Relaxed point defects in Bi2MnO6 (P312)

Each is one defect in a periodic cell, named by the atoms that it adds and removes. Nearby atoms may have rearranged, and its site needn't be the most stable one. Unless it was free, the lattice is the bulk crystal's, which may come from another functional.

One O vacancy (Bi16Mn8O47), relaxed in r2SCAN:
71
Lattice="-5.2676 -9.1237 0 0 18.2475 0 -5.2676 0 -9.9301" pbc="T T T"
O -5.937 13.98 -9.495
O -8.834 -2.862 -9.434
O -8.47 0.194 -9.369
O -5.832 4.751 -9.429
O -8.843 6.206 -9.415
O -5.995 7.448 -9.403
O -5.959 -1.6 -9.348
O -6.164 1.604 -9.295
O -8.485 2.901 -9.348
O -8.475 9.355 -9.26
O -8.578 -6.297 -9.211
Bi -5.287 12.064 -8.564
Bi -7.758 -1.458 -8.288
Bi -5.178 3.129 -8.287
Mn -5.132 6.148 -8.317
Bi -7.778 7.632 -8.288
Mn -5.15 15.195 -8.337
Mn -7.799 1.587 -8.24
Mn -7.953 10.688 -7.988
O -4.546 13.693 -7.375
O -6.697 -2.925 -7.225
O -4.414 4.763 -7.228
O -6.689 6.179 -7.235
O -4.29 7.444 -7.225
O -7 9.308 -7.194
O -4.07 10.785 -7.19
O -4.248 16.454 -7.161
O -7.103 0.148 -7.112
O -6.92 2.893 -7.128
O -4.175 1.684 -7.033
O -7 11.961 -7.043
Bi -7.729 -4.547 -5.854
Bi -7.894 4.562 -5.89
Bi -5.239 -0.077 -5.762
Bi -5.061 9.234 -5.827
O -5.814 -4.392 -4.435
O -6.101 -1.709 -4.423
O -3.197 0.192 -4.421
O -6.201 1.564 -4.378
O -3.311 2.883 -4.389
O -5.926 4.693 -4.431
O -3.66 6.199 -4.4
O -6.016 7.397 -4.425
O -6.162 10.762 -4.387
O -3.297 12.014 -4.361
O -3.65 15.394 -4.403
O -3.233 9.31 -4.347
Bi -5.131 3.063 -3.364
Bi -2.506 16.784 -3.358
Mn -5.199 -2.997 -3.338
Mn -2.477 1.558 -3.313
Mn -5.195 6.086 -3.336
Bi -2.602 7.615 -3.284
Mn -2.479 10.675 -3.255
Bi -5.109 12.214 -3.298
O -4.48 -4.328 -2.243
O -4.338 -1.598 -2.228
O -1.803 0.147 -2.208
O -4.044 1.62 -2.241
O -1.614 2.844 -2.203
O -4.479 4.703 -2.24
O -1.47 6.201 -2.238
O -4.376 7.401 -2.204
O -1.815 9.235 -2.178
O -4.015 10.833 -2.163
O -1.562 11.917 -2.15
O -1.522 15.314 -2.217
Bi -5.086 -0.041 -0.962
Bi -2.526 4.569 -0.819
Bi -5.163 9.18 -0.793
Bi -2.502 13.804 -0.846
